Relaxed surfaces of Ag3Sn (Pmmn)

Miller indices refer to the conventional cell with roughly a = 4.8 Å, b = 6.0 Å, c = 5.2 Å. A slab's termination, or an adsorbate's site, needn't be the most stable one. Unless it was free, the lattice is the bulk crystal's, which may come from another functional.

A (001) slab with S added as an adsorbate (Ag24SSn8), relaxed in RPBE with the first 16 atoms held:
33
Lattice="4.9556 6.1739 0 -4.9556 6.1739 0 0 0 23.2229" pbc="T T F"
Sn 1.239 1.543 6.02
Sn 1.239 7.717 6.02
Ag -3.717 4.63 6.212
Ag 1.239 4.63 6.212
Ag -1.239 3.044 6.774
Ag -1.239 6.217 6.774
Ag 3.717 6.217 6.774
Ag -1.239 9.218 6.774
Ag 1.239 3.032 8.665
Ag -3.717 6.229 8.665
Ag 1.239 6.229 8.665
Ag 1.239 9.206 8.665
Sn -1.239 4.63 9.351
Sn 3.717 4.63 9.351
Ag -1.239 1.543 9.464
Ag -1.239 7.717 9.464
Ag 1.224 4.624 11.239
Ag 1.257 10.759 11.277
Sn -3.689 7.742 11.351
Sn 1.26 7.699 11.38
Ag 3.761 6.114 11.997
Ag -1.245 3.121 12.099
Ag -1.243 6.153 12.101
Ag -1.207 9.293 12.178
Ag 1.309 3.124 13.935
Ag -3.689 6.09 13.893
Ag 1.211 6.101 13.894
Ag 1.346 9.191 14.011
Ag -1.09 1.52 14.549
Sn -1.161 4.554 14.745
Sn 3.631 4.754 14.726
Ag -1.289 7.493 14.726
S -0.147 9.239 16.137

A (001) slab with S added as an adsorbate (Ag24SSn8), relaxed in RPBE with the first 16 atoms held:
33
Lattice="4.9556 6.1739 0 -4.9556 6.1739 0 0 0 23.2229" pbc="T T F"
Sn 1.239 1.543 6.02
Sn 1.239 7.717 6.02
Ag -3.717 4.63 6.212
Ag 1.239 4.63 6.212
Ag -1.239 3.044 6.774
Ag -1.239 6.217 6.774
Ag 3.717 6.217 6.774
Ag -1.239 9.218 6.774
Ag 1.239 3.032 8.665
Ag -3.717 6.229 8.665
Ag 1.239 6.229 8.665
Ag 1.239 9.206 8.665
Sn -1.239 4.63 9.351
Sn 3.717 4.63 9.351
Ag -1.239 1.543 9.464
Ag -1.239 7.717 9.464
Sn 1.239 1.543 11.338
Ag 1.239 4.633 11.281
Sn 1.239 7.717 11.338
Ag 1.239 10.802 11.281
Ag -1.252 3.116 12.079
Ag -1.226 6.145 12.079
Ag 3.704 6.145 12.079
Ag -1.226 9.29 12.079
Ag 1.239 3.292 13.87
Ag -3.717 5.969 13.87
Ag 1.239 6.25 14.045
Ag 1.239 9.185 14.045
Ag -1.176 1.543 14.663
Sn -1.239 4.63 14.687
Sn 3.717 4.63 14.687
Ag -1.302 7.717 14.663
S 1.239 1.543 15.728

A (001) slab with S added as an adsorbate (Ag24SSn8), relaxed in RPBE with the first 16 atoms held:
33
Lattice="4.9556 6.1739 0 -4.9556 6.1739 0 0 0 23.2229" pbc="T T F"
Sn 1.239 1.543 6.02
Sn 1.239 7.717 6.02
Ag -3.717 4.63 6.212
Ag 1.239 4.63 6.212
Ag -1.239 3.044 6.774
Ag -1.239 6.217 6.774
Ag 3.717 6.217 6.774
Ag -1.239 9.218 6.774
Ag 1.239 3.032 8.665
Ag -3.717 6.229 8.665
Ag 1.239 6.229 8.665
Ag 1.239 9.206 8.665
Sn -1.239 4.63 9.351
Sn 3.717 4.63 9.351
Ag -1.239 1.543 9.464
Ag -1.239 7.717 9.464
Ag -3.725 4.662 11.254
Ag 1.247 4.662 11.254
Sn -3.684 7.733 11.391
Sn 1.206 7.733 11.391
Ag -1.239 3.138 11.962
Ag 3.717 6.15 12.042
Ag -1.239 9.294 12.146
Ag -1.239 6.13 12.201
Ag 1.245 3.192 13.934
Ag 1.233 9.366 13.934
Ag -3.707 6.174 13.963
Ag 1.23 6.174 13.963
Ag 3.717 7.705 14.527
Sn -1.239 4.466 14.725
Sn 3.717 4.72 14.747
Ag -1.239 7.946 14.733
S -1.239 6.187 16.453
